Relaxed structures from a DFT study of an adlayer of atomic H on Ir(211)

They can include metastable forms and reference structures, such as a clean host or a free molecule. Learned potentials proposed many of the starting structures, and made any amorphous part.

A slab (HIr72), relaxed in rev-vdW-DF2 with the first 36 atoms held:
73
Lattice="10.5678 0 0 -2.1136 10.3543 0 0 0 22.5" pbc="T T F"
Ir 9.511 0.863 6
Ir 7.397 2.589 6
Ir 5.284 4.314 6
Ir 3.17 6.04 6
Ir 1.057 7.766 6
Ir -1.057 9.492 6
Ir 3.523 0 6.788
Ir 1.409 1.726 6.788
Ir -0.705 3.451 6.788
Ir 7.75 5.177 6.788
Ir 5.636 6.903 6.788
Ir 3.523 8.629 6.788
Ir 5.988 0.863 7.575
Ir 3.875 2.589 7.575
Ir 1.761 4.314 7.575
Ir -0.352 6.04 7.575
Ir 8.102 7.766 7.575
Ir 5.988 9.492 7.575
Ir 0 0 8.363
Ir 8.454 1.726 8.363
Ir 6.341 3.451 8.363
Ir 4.227 5.177 8.363
Ir 2.114 6.903 8.363
Ir 0 8.629 8.363
Ir 2.466 0.863 9.151
Ir 0.352 2.589 9.151
Ir 8.806 4.314 9.151
Ir 6.693 6.04 9.151
Ir 4.579 7.766 9.151
Ir 2.466 9.492 9.151
Ir 7.045 0 9.938
Ir 4.932 1.726 9.938
Ir 2.818 3.451 9.938
Ir 0.705 5.177 9.938
Ir -1.409 6.903 9.938
Ir 7.045 8.629 9.938
Ir 9.496 0.844 10.718
Ir 7.382 2.569 10.719
Ir 5.268 4.296 10.718
Ir 3.156 6.021 10.719
Ir 1.042 7.748 10.717
Ir -1.073 9.474 10.719
Ir 1.387 1.702 11.454
Ir 9.843 3.425 11.455
Ir 7.728 5.151 11.455
Ir 5.617 6.876 11.454
Ir 3.502 8.601 11.455
Ir 1.387 10.329 11.455
Ir 5.994 0.87 12.256
Ir 3.878 2.598 12.255
Ir 1.761 4.328 12.261
Ir -0.346 6.047 12.257
Ir 8.116 7.768 12.261
Ir 5.997 9.496 12.255
Ir 8.454 1.724 13.148
Ir 6.339 3.451 13.148
Ir 4.224 5.175 13.148
Ir 2.118 6.911 13.139
Ir 0.007 8.635 13.139
Ir 8.453 10.351 13.148
Ir 2.455 0.853 13.776
Ir 0.339 2.57 13.775
Ir 8.788 4.292 13.772
Ir 6.677 6.023 13.775
Ir 4.572 7.753 13.776
Ir 2.46 9.484 13.776
Ir 4.87 1.657 14.5
Ir 2.754 3.378 14.498
Ir 0.644 5.1 14.522
Ir 9.095 6.828 14.522
Ir 6.986 8.551 14.498
Ir 4.876 10.28 14.5
H -0.117 6.328 15.601

A slab (HIr72), relaxed in rev-vdW-DF2 with the first 36 atoms held:
73
Lattice="10.5678 0 0 -2.1136 10.3543 0 0 0 22.5" pbc="T T F"
Ir 9.511 0.863 6
Ir 7.397 2.589 6
Ir 5.284 4.314 6
Ir 3.17 6.04 6
Ir 1.057 7.766 6
Ir -1.057 9.492 6
Ir 3.523 0 6.788
Ir 1.409 1.726 6.788
Ir -0.705 3.451 6.788
Ir 7.75 5.177 6.788
Ir 5.636 6.903 6.788
Ir 3.523 8.629 6.788
Ir 5.988 0.863 7.575
Ir 3.875 2.589 7.575
Ir 1.761 4.314 7.575
Ir -0.352 6.04 7.575
Ir 8.102 7.766 7.575
Ir 5.988 9.492 7.575
Ir 0 0 8.363
Ir 8.454 1.726 8.363
Ir 6.341 3.451 8.363
Ir 4.227 5.177 8.363
Ir 2.114 6.903 8.363
Ir 0 8.629 8.363
Ir 2.466 0.863 9.151
Ir 0.352 2.589 9.151
Ir 8.806 4.314 9.151
Ir 6.693 6.04 9.151
Ir 4.579 7.766 9.151
Ir 2.466 9.492 9.151
Ir 7.045 0 9.938
Ir 4.932 1.726 9.938
Ir 2.818 3.451 9.938
Ir 0.705 5.177 9.938
Ir -1.409 6.903 9.938
Ir 7.045 8.629 9.938
Ir 9.496 0.845 10.72
Ir 7.383 2.569 10.717
Ir 5.269 4.295 10.722
Ir 3.154 6.021 10.722
Ir 1.041 7.748 10.717
Ir -1.072 9.473 10.72
Ir 1.388 1.7 11.456
Ir 9.842 3.425 11.456
Ir 7.73 5.151 11.456
Ir 5.614 6.875 11.453
Ir 3.501 8.604 11.456
Ir 1.387 10.328 11.456
Ir 5.988 0.873 12.259
Ir 3.882 2.598 12.257
Ir 1.769 4.324 12.257
Ir -0.343 6.042 12.259
Ir 8.104 7.773 12.255
Ir 5.995 9.495 12.255
Ir 0 0 13.147
Ir 8.449 1.723 13.144
Ir 6.346 3.453 13.148
Ir 4.222 5.171 13.146
Ir 2.114 6.908 13.148
Ir -0.002 8.623 13.144
Ir 2.456 0.848 13.781
Ir 0.34 2.576 13.781
Ir 8.796 4.297 13.776
Ir 6.679 6.029 13.774
Ir 4.572 7.75 13.774
Ir 2.451 9.478 13.776
Ir 4.882 1.646 14.502
Ir 2.749 3.366 14.519
Ir 0.636 5.113 14.502
Ir 9.095 6.826 14.498
Ir 6.985 8.555 14.504
Ir 4.869 10.277 14.498
H 3.274 4.005 15.899

A slab (HIr72), relaxed in rev-vdW-DF2 with the first 36 atoms held:
73
Lattice="10.5678 0 0 -2.1136 10.3543 0 0 0 22.5" pbc="T T F"
Ir 9.511 0.863 6
Ir 7.397 2.589 6
Ir 5.284 4.314 6
Ir 3.17 6.04 6
Ir 1.057 7.766 6
Ir -1.057 9.492 6
Ir 3.523 0 6.788
Ir 1.409 1.726 6.788
Ir -0.705 3.451 6.788
Ir 7.75 5.177 6.788
Ir 5.636 6.903 6.788
Ir 3.523 8.629 6.788
Ir 5.988 0.863 7.575
Ir 3.875 2.589 7.575
Ir 1.761 4.314 7.575
Ir -0.352 6.04 7.575
Ir 8.102 7.766 7.575
Ir 5.988 9.492 7.575
Ir 0 0 8.363
Ir 8.454 1.726 8.363
Ir 6.341 3.451 8.363
Ir 4.227 5.177 8.363
Ir 2.114 6.903 8.363
Ir 0 8.629 8.363
Ir 2.466 0.863 9.151
Ir 0.352 2.589 9.151
Ir 8.806 4.314 9.151
Ir 6.693 6.04 9.151
Ir 4.579 7.766 9.151
Ir 2.466 9.492 9.151
Ir 7.045 0 9.938
Ir 4.932 1.726 9.938
Ir 2.818 3.451 9.938
Ir 0.705 5.177 9.938
Ir -1.409 6.903 9.938
Ir 7.045 8.629 9.938
Ir 9.495 0.844 10.719
Ir 7.382 2.568 10.719
Ir 5.271 4.296 10.714
Ir 3.155 6.021 10.723
Ir 1.04 7.747 10.723
Ir -1.073 9.475 10.714
Ir 1.386 1.7 11.454
Ir 9.839 3.422 11.457
Ir 7.73 5.149 11.455
Ir 5.614 6.875 11.453
Ir 3.495 8.594 11.463
Ir 1.387 10.327 11.453
Ir 3.879 2.595 12.249
Ir 8.107 7.771 12.249
Ir 5.993 0.866 12.255
Ir 1.763 4.317 12.255
Ir -0.35 6.042 12.255
Ir 5.991 9.497 12.255
Ir 8.455 1.727 13.146
Ir 6.332 3.449 13.141
Ir 4.237 5.174 13.146
Ir -0.005 8.638 13.147
Ir 8.453 10.345 13.141
Ir 2.125 6.917 13.185
Ir 2.45 0.854 13.777
Ir 0.343 2.567 13.78
Ir 8.787 4.301 13.78
Ir 6.688 6.023 13.777
Ir 4.587 7.759 13.779
Ir 2.458 9.497 13.779
Ir 4.871 1.66 14.498
Ir 2.768 3.373 14.497
Ir 0.632 5.089 14.496
Ir 9.092 6.838 14.497
Ir 6.993 8.556 14.498
Ir 4.875 10.286 14.503
H 1.746 6.452 14.873

A slab (H6Ir72), relaxed in rev-vdW-DF2 with the first 36 atoms held:
78
Lattice="10.5678 0 0 -2.1136 10.3543 0 0 0 22.5" pbc="T T F"
Ir 9.511 0.863 6
Ir 7.397 2.589 6
Ir 5.284 4.314 6
Ir 3.17 6.04 6
Ir 1.057 7.766 6
Ir -1.057 9.492 6
Ir 3.523 0 6.788
Ir 1.409 1.726 6.788
Ir -0.705 3.451 6.788
Ir 7.75 5.177 6.788
Ir 5.636 6.903 6.788
Ir 3.523 8.629 6.788
Ir 5.988 0.863 7.575
Ir 3.875 2.589 7.575
Ir 1.761 4.314 7.575
Ir -0.352 6.04 7.575
Ir 8.102 7.766 7.575
Ir 5.988 9.492 7.575
Ir 0 0 8.363
Ir 8.454 1.726 8.363
Ir 6.341 3.451 8.363
Ir 4.227 5.177 8.363
Ir 2.114 6.903 8.363
Ir 0 8.629 8.363
Ir 2.466 0.863 9.151
Ir 0.352 2.589 9.151
Ir 8.806 4.314 9.151
Ir 6.693 6.04 9.151
Ir 4.579 7.766 9.151
Ir 2.466 9.492 9.151
Ir 7.045 0 9.938
Ir 4.932 1.726 9.938
Ir 2.818 3.451 9.938
Ir 0.705 5.177 9.938
Ir -1.409 6.903 9.938
Ir 7.045 8.629 9.938
Ir 9.494 0.842 10.716
Ir 7.381 2.568 10.716
Ir 5.267 4.293 10.716
Ir 3.153 6.019 10.716
Ir 1.04 7.745 10.716
Ir -1.074 9.471 10.716
Ir 1.391 1.704 11.459
Ir 9.846 3.43 11.459
Ir 7.732 5.155 11.459
Ir 5.619 6.881 11.459
Ir 3.505 8.607 11.459
Ir 1.391 10.333 11.459
Ir 5.997 0.874 12.271
Ir 3.883 2.599 12.271
Ir 1.77 4.325 12.271
Ir -0.344 6.05 12.271
Ir 8.111 7.776 12.271
Ir 5.997 9.502 12.271
Ir 0.007 0.009 13.13
Ir 8.461 1.735 13.13
Ir 6.348 3.46 13.131
Ir 4.234 5.186 13.131
Ir 2.12 6.912 13.13
Ir 0.007 8.638 13.13
Ir 2.446 0.839 13.771
Ir 0.333 2.565 13.771
Ir 8.787 4.291 13.771
Ir 6.674 6.017 13.771
Ir 4.56 7.742 13.771
Ir 2.446 9.468 13.771
Ir 4.873 1.654 14.546
Ir 2.759 3.38 14.546
Ir 0.645 5.106 14.546
Ir 9.1 6.832 14.546
Ir 6.987 8.557 14.546
Ir 4.873 10.283 14.547
H 6.228 1.157 15.622
H 4.114 2.881 15.623
H 1.999 4.605 15.624
H -0.113 6.335 15.622
H 8.341 8.061 15.622
H 6.226 9.787 15.621

A slab (H6Ir72), relaxed in rev-vdW-DF2 with the first 36 atoms held:
78
Lattice="10.5678 0 0 -2.1136 10.3543 0 0 0 22.5" pbc="T T F"
Ir 9.511 0.863 6
Ir 7.397 2.589 6
Ir 5.284 4.314 6
Ir 3.17 6.04 6
Ir 1.057 7.766 6
Ir -1.057 9.492 6
Ir 3.523 0 6.788
Ir 1.409 1.726 6.788
Ir -0.705 3.451 6.788
Ir 7.75 5.177 6.788
Ir 5.636 6.903 6.788
Ir 3.523 8.629 6.788
Ir 5.988 0.863 7.575
Ir 3.875 2.589 7.575
Ir 1.761 4.314 7.575
Ir -0.352 6.04 7.575
Ir 8.102 7.766 7.575
Ir 5.988 9.492 7.575
Ir 0 0 8.363
Ir 8.454 1.726 8.363
Ir 6.341 3.451 8.363
Ir 4.227 5.177 8.363
Ir 2.114 6.903 8.363
Ir 0 8.629 8.363
Ir 2.466 0.863 9.151
Ir 0.352 2.589 9.151
Ir 8.806 4.314 9.151
Ir 6.693 6.04 9.151
Ir 4.579 7.766 9.151
Ir 2.466 9.492 9.151
Ir 7.045 0 9.938
Ir 4.932 1.726 9.938
Ir 2.818 3.451 9.938
Ir 0.705 5.177 9.938
Ir -1.409 6.903 9.938
Ir 7.045 8.629 9.938
Ir 9.495 0.84 10.721
Ir 7.381 2.571 10.713
Ir 5.267 4.294 10.715
Ir 3.155 6.018 10.716
Ir 1.041 7.746 10.709
Ir -1.073 9.469 10.715
Ir 1.386 1.696 11.466
Ir 9.846 3.429 11.457
Ir 7.731 5.158 11.458
Ir 5.616 6.88 11.461
Ir 3.506 8.608 11.458
Ir 1.391 10.334 11.455
Ir 5.998 0.879 12.268
Ir 3.884 2.601 12.271
Ir 1.773 4.322 12.271
Ir -0.337 6.046 12.263
Ir 8.11 7.778 12.267
Ir 5.99 9.505 12.272
Ir 8.46 1.746 13.129
Ir 6.352 3.46 13.123
Ir 4.239 5.188 13.126
Ir 2.118 6.913 13.122
Ir 0.019 8.631 13.13
Ir 0.02 0.016 13.171
Ir 2.466 0.848 13.771
Ir 0.339 2.585 13.772
Ir 8.788 4.305 13.771
Ir 6.683 6.027 13.776
Ir 4.557 7.742 13.769
Ir 2.449 9.468 13.767
Ir 4.878 1.662 14.547
Ir 0.653 5.113 14.544
Ir 9.104 6.835 14.521
Ir 6.986 8.545 14.536
Ir 4.855 10.287 14.545
Ir 2.77 3.386 14.551
H 8.216 9.836 14.843
H 6.226 1.153 15.638
H 4.133 2.899 15.623
H 2.01 4.623 15.623
H -0.091 6.345 15.605
H 6.108 9.667 15.657

A slab (H6Ir72), relaxed in rev-vdW-DF2 with the first 36 atoms held:
78
Lattice="10.5678 0 0 -2.1136 10.3543 0 0 0 22.5" pbc="T T F"
Ir 9.511 0.863 6
Ir 7.397 2.589 6
Ir 5.284 4.314 6
Ir 3.17 6.04 6
Ir 1.057 7.766 6
Ir -1.057 9.492 6
Ir 3.523 0 6.788
Ir 1.409 1.726 6.788
Ir -0.705 3.451 6.788
Ir 7.75 5.177 6.788
Ir 5.636 6.903 6.788
Ir 3.523 8.629 6.788
Ir 5.988 0.863 7.575
Ir 3.875 2.589 7.575
Ir 1.761 4.314 7.575
Ir -0.352 6.04 7.575
Ir 8.102 7.766 7.575
Ir 5.988 9.492 7.575
Ir 0 0 8.363
Ir 8.454 1.726 8.363
Ir 6.341 3.451 8.363
Ir 4.227 5.177 8.363
Ir 2.114 6.903 8.363
Ir 0 8.629 8.363
Ir 2.466 0.863 9.151
Ir 0.352 2.589 9.151
Ir 8.806 4.314 9.151
Ir 6.693 6.04 9.151
Ir 4.579 7.766 9.151
Ir 2.466 9.492 9.151
Ir 7.045 0 9.938
Ir 4.932 1.726 9.938
Ir 2.818 3.451 9.938
Ir 0.705 5.177 9.938
Ir -1.409 6.903 9.938
Ir 7.045 8.629 9.938
Ir 9.493 0.842 10.716
Ir 7.381 2.566 10.715
Ir 5.27 4.294 10.711
Ir 3.155 6.019 10.715
Ir 1.038 7.745 10.716
Ir -1.075 9.474 10.711
Ir 1.391 1.709 11.458
Ir 9.846 3.429 11.46
Ir 7.737 5.155 11.459
Ir 5.618 6.881 11.456
Ir 3.499 8.599 11.466
Ir 1.389 10.333 11.456
Ir 5.99 0.877 12.266
Ir 3.884 2.606 12.269
Ir 1.769 4.326 12.278
Ir -0.34 6.048 12.278
Ir 8.119 7.773 12.264
Ir 5.999 9.506 12.267
Ir 0.007 0.002 13.132
Ir 8.459 1.733 13.136
Ir 6.348 3.467 13.124
Ir 4.245 5.186 13.126
Ir 0.007 8.65 13.127
Ir 2.136 6.929 13.153
Ir 2.445 0.843 13.767
Ir 0.33 2.561 13.769
Ir 8.787 4.289 13.768
Ir 6.678 6.024 13.769
Ir 4.587 7.761 13.775
Ir 2.459 9.494 13.773
Ir 4.876 1.666 14.544
Ir 2.762 3.366 14.549
Ir 9.087 6.834 14.546
Ir 6.988 8.566 14.521
Ir 4.887 10.287 14.526
Ir 0.647 5.101 14.576
H 1.789 6.502 14.814
H 6.236 1.189 15.598
H 4.112 2.879 15.639
H 8.354 8.056 15.618
H 1.891 4.443 15.7
H -0.255 6.187 15.697

A slab (H6Ir72), relaxed in rev-vdW-DF2 with the first 36 atoms held:
78
Lattice="10.5678 0 0 -2.1136 10.3543 0 0 0 22.5" pbc="T T F"
Ir 9.511 0.863 6
Ir 7.397 2.589 6
Ir 5.284 4.314 6
Ir 3.17 6.04 6
Ir 1.057 7.766 6
Ir -1.057 9.492 6
Ir 3.523 0 6.788
Ir 1.409 1.726 6.788
Ir -0.705 3.451 6.788
Ir 7.75 5.177 6.788
Ir 5.636 6.903 6.788
Ir 3.523 8.629 6.788
Ir 5.988 0.863 7.575
Ir 3.875 2.589 7.575
Ir 1.761 4.314 7.575
Ir -0.352 6.04 7.575
Ir 8.102 7.766 7.575
Ir 5.988 9.492 7.575
Ir 0 0 8.363
Ir 8.454 1.726 8.363
Ir 6.341 3.451 8.363
Ir 4.227 5.177 8.363
Ir 2.114 6.903 8.363
Ir 0 8.629 8.363
Ir 2.466 0.863 9.151
Ir 0.352 2.589 9.151
Ir 8.806 4.314 9.151
Ir 6.693 6.04 9.151
Ir 4.579 7.766 9.151
Ir 2.466 9.492 9.151
Ir 7.045 0 9.938
Ir 4.932 1.726 9.938
Ir 2.818 3.451 9.938
Ir 0.705 5.177 9.938
Ir -1.409 6.903 9.938
Ir 7.045 8.629 9.938
Ir 9.495 0.842 10.716
Ir 7.388 2.579 10.709
Ir 5.268 4.295 10.716
Ir 3.152 6.022 10.72
Ir 1.043 7.749 10.717
Ir -1.069 9.471 10.719
Ir 1.395 1.7 11.46
Ir 9.844 3.429 11.459
Ir 7.73 5.156 11.459
Ir 5.615 6.884 11.461
Ir 3.501 8.61 11.47
Ir 1.396 10.328 11.469
Ir 5.995 0.86 12.259
Ir 3.887 2.597 12.264
Ir 1.761 4.327 12.266
Ir -0.347 6.051 12.269
Ir 8.11 7.775 12.27
Ir 5.995 9.501 12.269
Ir 0.007 0.013 13.128
Ir 8.456 1.732 13.13
Ir 6.342 3.444 13.139
Ir 4.233 5.18 13.138
Ir 2.123 6.903 13.112
Ir -0.005 8.636 13.112
Ir 2.451 0.857 13.774
Ir 0.339 2.568 13.77
Ir 8.784 4.288 13.768
Ir 6.672 6.013 13.77
Ir 4.572 7.74 13.772
Ir 2.442 9.467 13.849
Ir 4.871 1.684 14.528
Ir 2.765 3.379 14.522
Ir 0.643 5.107 14.544
Ir 9.097 6.832 14.547
Ir 6.995 8.554 14.546
Ir 4.894 10.288 14.548
H 2.084 9.042 15.351
H 6.272 1.195 15.58
H 2 4.626 15.6
H -0.12 6.326 15.63
H 8.356 8.069 15.622
H 6.253 9.806 15.618

A slab (H10Ir72), relaxed in rev-vdW-DF2 with the first 36 atoms held:
82
Lattice="10.5678 0 0 -2.1136 10.3543 0 0 0 22.5" pbc="T T F"
Ir 9.511 0.863 6
Ir 7.397 2.589 6
Ir 5.284 4.314 6
Ir 3.17 6.04 6
Ir 1.057 7.766 6
Ir -1.057 9.492 6
Ir 3.523 0 6.788
Ir 1.409 1.726 6.788
Ir -0.705 3.451 6.788
Ir 7.75 5.177 6.788
Ir 5.636 6.903 6.788
Ir 3.523 8.629 6.788
Ir 5.988 0.863 7.575
Ir 3.875 2.589 7.575
Ir 1.761 4.314 7.575
Ir -0.352 6.04 7.575
Ir 8.102 7.766 7.575
Ir 5.988 9.492 7.575
Ir 0 0 8.363
Ir 8.454 1.726 8.363
Ir 6.341 3.451 8.363
Ir 4.227 5.177 8.363
Ir 2.114 6.903 8.363
Ir 0 8.629 8.363
Ir 2.466 0.863 9.151
Ir 0.352 2.589 9.151
Ir 8.806 4.314 9.151
Ir 6.693 6.04 9.151
Ir 4.579 7.766 9.151
Ir 2.466 9.492 9.151
Ir 7.045 0 9.938
Ir 4.932 1.726 9.938
Ir 2.818 3.451 9.938
Ir 0.705 5.177 9.938
Ir -1.409 6.903 9.938
Ir 7.045 8.629 9.938
Ir 9.49 0.841 10.709
Ir 7.376 2.567 10.71
Ir 5.267 4.293 10.706
Ir 3.154 6.015 10.71
Ir 1.039 7.741 10.709
Ir -1.075 9.47 10.706
Ir 1.385 1.699 11.464
Ir 9.839 3.425 11.467
Ir 7.734 5.158 11.462
Ir 5.621 6.884 11.462
Ir 3.502 8.599 11.467
Ir 1.388 10.325 11.464
Ir 5.997 0.872 12.274
Ir 3.886 2.602 12.266
Ir 1.768 4.324 12.274
Ir -0.344 6.048 12.276
Ir 8.112 7.777 12.275
Ir 5.995 9.501 12.276
Ir 0.028 0.029 13.135
Ir 8.474 1.758 13.138
Ir 6.346 3.47 13.114
Ir 4.244 5.186 13.114
Ir 2.141 6.929 13.138
Ir 0.023 8.661 13.135
Ir 2.473 0.871 13.776
Ir 0.357 2.592 13.774
Ir 8.791 4.308 13.773
Ir 6.673 6.015 13.771
Ir 4.576 7.749 13.773
Ir 2.468 9.497 13.774
Ir 4.876 1.679 14.548
Ir 2.783 3.388 14.548
Ir 0.661 5.108 14.573
Ir 9.096 6.829 14.568
Ir 6.985 8.553 14.569
Ir 4.873 10.298 14.573
H 8.146 1.312 14.81
H 1.77 6.519 14.81
H -0.344 8.214 14.81
H 8.116 9.935 14.81
H 4.147 2.922 15.629
H 6.113 1.052 15.693
H 1.922 4.474 15.693
H -0.304 6.098 15.727
H 8.145 7.818 15.731
H 6.036 9.55 15.727

A slab (H10Ir72), relaxed in rev-vdW-DF2 with the first 36 atoms held:
82
Lattice="10.5678 0 0 -2.1136 10.3543 0 0 0 22.5" pbc="T T F"
Ir 9.511 0.863 6
Ir 7.397 2.589 6
Ir 5.284 4.314 6
Ir 3.17 6.04 6
Ir 1.057 7.766 6
Ir -1.057 9.492 6
Ir 3.523 0 6.788
Ir 1.409 1.726 6.788
Ir -0.705 3.451 6.788
Ir 7.75 5.177 6.788
Ir 5.636 6.903 6.788
Ir 3.523 8.629 6.788
Ir 5.988 0.863 7.575
Ir 3.875 2.589 7.575
Ir 1.761 4.314 7.575
Ir -0.352 6.04 7.575
Ir 8.102 7.766 7.575
Ir 5.988 9.492 7.575
Ir 0 0 8.363
Ir 8.454 1.726 8.363
Ir 6.341 3.451 8.363
Ir 4.227 5.177 8.363
Ir 2.114 6.903 8.363
Ir 0 8.629 8.363
Ir 2.466 0.863 9.151
Ir 0.352 2.589 9.151
Ir 8.806 4.314 9.151
Ir 6.693 6.04 9.151
Ir 4.579 7.766 9.151
Ir 2.466 9.492 9.151
Ir 7.045 0 9.938
Ir 4.932 1.726 9.938
Ir 2.818 3.451 9.938
Ir 0.705 5.177 9.938
Ir -1.409 6.903 9.938
Ir 7.045 8.629 9.938
Ir 9.493 0.843 10.707
Ir 7.381 2.567 10.707
Ir 5.263 4.289 10.71
Ir 3.152 6.02 10.707
Ir 1.041 7.744 10.707
Ir -1.077 9.466 10.71
Ir 1.388 1.697 11.467
Ir 9.849 3.434 11.457
Ir 7.726 5.151 11.467
Ir 5.615 6.874 11.467
Ir 3.508 8.611 11.457
Ir 1.385 10.328 11.467
Ir 5.997 0.877 12.274
Ir 3.881 2.596 12.277
Ir 1.773 4.326 12.273
Ir -0.343 6.054 12.274
Ir 8.108 7.773 12.277
Ir 6 9.503 12.274
Ir 0.019 0.038 13.139
Ir 8.465 1.739 13.112
Ir 6.374 3.478 13.139
Ir 4.246 5.215 13.138
Ir 2.124 6.916 13.112
Ir 0.033 8.655 13.139
Ir 2.47 0.867 13.776
Ir 0.336 2.587 13.772
Ir 8.808 4.298 13.772
Ir 6.696 6.044 13.776
Ir 4.563 7.764 13.771
Ir 2.467 9.475 13.772
Ir 0.647 5.106 14.548
Ir 4.874 10.283 14.548
Ir 4.892 1.656 14.575
Ir 2.757 3.398 14.574
Ir 9.118 6.832 14.574
Ir 6.985 8.575 14.575
H 6.003 3.067 14.809
H 3.919 4.77 14.808
H -0.336 8.245 14.808
H 8.146 9.947 14.81
H 6.137 1.014 15.704
H 3.926 2.649 15.724
H 1.878 4.49 15.704
H -0.203 6.19 15.704
H 8.152 7.828 15.724
H 6.106 9.668 15.704

A slab (H10Ir72), relaxed in rev-vdW-DF2 with the first 36 atoms held:
82
Lattice="10.5678 0 0 -2.1136 10.3543 0 0 0 22.5" pbc="T T F"
Ir 9.511 0.863 6
Ir 7.397 2.589 6
Ir 5.284 4.314 6
Ir 3.17 6.04 6
Ir 1.057 7.766 6
Ir -1.057 9.492 6
Ir 3.523 0 6.788
Ir 1.409 1.726 6.788
Ir -0.705 3.451 6.788
Ir 7.75 5.177 6.788
Ir 5.636 6.903 6.788
Ir 3.523 8.629 6.788
Ir 5.988 0.863 7.575
Ir 3.875 2.589 7.575
Ir 1.761 4.314 7.575
Ir -0.352 6.04 7.575
Ir 8.102 7.766 7.575
Ir 5.988 9.492 7.575
Ir 0 0 8.363
Ir 8.454 1.726 8.363
Ir 6.341 3.451 8.363
Ir 4.227 5.177 8.363
Ir 2.114 6.903 8.363
Ir 0 8.629 8.363
Ir 2.466 0.863 9.151
Ir 0.352 2.589 9.151
Ir 8.806 4.314 9.151
Ir 6.693 6.04 9.151
Ir 4.579 7.766 9.151
Ir 2.466 9.492 9.151
Ir 7.045 0 9.938
Ir 4.932 1.726 9.938
Ir 2.818 3.451 9.938
Ir 0.705 5.177 9.938
Ir -1.409 6.903 9.938
Ir 7.045 8.629 9.938
Ir 9.492 0.843 10.707
Ir 7.378 2.566 10.71
Ir 5.265 4.291 10.71
Ir 3.155 6.017 10.707
Ir 1.038 7.742 10.709
Ir -1.077 9.469 10.709
Ir 1.388 1.701 11.468
Ir 9.845 3.432 11.457
Ir 7.729 5.152 11.471
Ir 5.621 6.881 11.457
Ir 3.503 8.603 11.468
Ir 1.385 10.324 11.463
Ir 5.995 0.874 12.274
Ir 3.884 2.598 12.274
Ir 1.771 4.327 12.273
Ir -0.344 6.049 12.276
Ir 8.109 7.775 12.276
Ir 5.999 9.504 12.273
Ir 0.018 0.032 13.135
Ir 8.47 1.74 13.114
Ir 6.364 3.481 13.138
Ir 4.238 5.196 13.114
Ir 2.141 6.927 13.135
Ir 0.027 8.662 13.138
Ir 2.471 0.867 13.775
Ir 0.337 2.585 13.772
Ir 8.808 4.296 13.773
Ir 6.674 6.038 13.773
Ir 4.579 7.75 13.772
Ir 2.469 9.498 13.775
Ir 2.761 3.384 14.548
Ir 4.877 10.285 14.548
Ir 4.889 1.674 14.577
Ir 0.661 5.106 14.572
Ir 9.099 6.83 14.569
Ir 6.984 8.572 14.572
H 6.033 3.072 14.806
H 1.773 6.516 14.807
H -0.34 8.211 14.813
H 8.144 9.943 14.807
H 6.15 1.024 15.695
H 4.002 2.78 15.695
H 1.912 4.466 15.702
H -0.303 6.097 15.727
H 8.149 7.826 15.726
H 6.108 9.669 15.702

A slab (H10Ir72), relaxed in rev-vdW-DF2 with the first 36 atoms held:
82
Lattice="10.5678 0 0 -2.1136 10.3543 0 0 0 22.5" pbc="T T F"
Ir 9.511 0.863 6
Ir 7.397 2.589 6
Ir 5.284 4.314 6
Ir 3.17 6.04 6
Ir 1.057 7.766 6
Ir -1.057 9.492 6
Ir 3.523 0 6.788
Ir 1.409 1.726 6.788
Ir -0.705 3.451 6.788
Ir 7.75 5.177 6.788
Ir 5.636 6.903 6.788
Ir 3.523 8.629 6.788
Ir 5.988 0.863 7.575
Ir 3.875 2.589 7.575
Ir 1.761 4.314 7.575
Ir -0.352 6.04 7.575
Ir 8.102 7.766 7.575
Ir 5.988 9.492 7.575
Ir 0 0 8.363
Ir 8.454 1.726 8.363
Ir 6.341 3.451 8.363
Ir 4.227 5.177 8.363
Ir 2.114 6.903 8.363
Ir 0 8.629 8.363
Ir 2.466 0.863 9.151
Ir 0.352 2.589 9.151
Ir 8.806 4.314 9.151
Ir 6.693 6.04 9.151
Ir 4.579 7.766 9.151
Ir 2.466 9.492 9.151
Ir 7.045 0 9.938
Ir 4.932 1.726 9.938
Ir 2.818 3.451 9.938
Ir 0.705 5.177 9.938
Ir -1.409 6.903 9.938
Ir 7.045 8.629 9.938
Ir 9.492 0.841 10.707
Ir 7.377 2.569 10.709
Ir 5.263 4.297 10.711
Ir 3.157 6.018 10.712
Ir 1.041 7.742 10.708
Ir -1.073 9.47 10.707
Ir 1.385 1.696 11.462
Ir 9.84 3.427 11.465
Ir 7.729 5.159 11.459
Ir 5.623 6.882 11.469
Ir 3.509 8.606 11.456
Ir 1.389 10.327 11.465
Ir 5.997 0.874 12.272
Ir 3.884 2.598 12.27
Ir 1.779 4.329 12.272
Ir -0.342 6.051 12.272
Ir 8.105 7.773 12.278
Ir 5.997 9.5 12.277
Ir 0.026 0.033 13.138
Ir 8.478 1.757 13.14
Ir 6.364 3.446 13.093
Ir 2.122 6.922 13.11
Ir 0.027 8.653 13.138
Ir 4.218 5.185 13.169
Ir 2.468 0.868 13.775
Ir 0.356 2.596 13.775
Ir 8.797 4.31 13.773
Ir 6.699 6.013 13.808
Ir 4.543 7.779 13.771
Ir 2.464 9.477 13.772
Ir 4.869 1.669 14.548
Ir 0.665 5.108 14.55
Ir 2.764 3.386 14.558
H 5.125 5.418 14.623
Ir 9.117 6.83 14.571
Ir 6.988 8.567 14.573
Ir 4.87 10.301 14.574
H 8.145 1.316 14.811
H -0.342 8.243 14.809
H 8.109 9.939 14.823
H 4.128 2.893 15.634
H 2.01 4.622 15.635
H 6.108 1.05 15.696
H -0.189 6.2 15.695
H 8.152 7.827 15.724
H 6.035 9.553 15.731
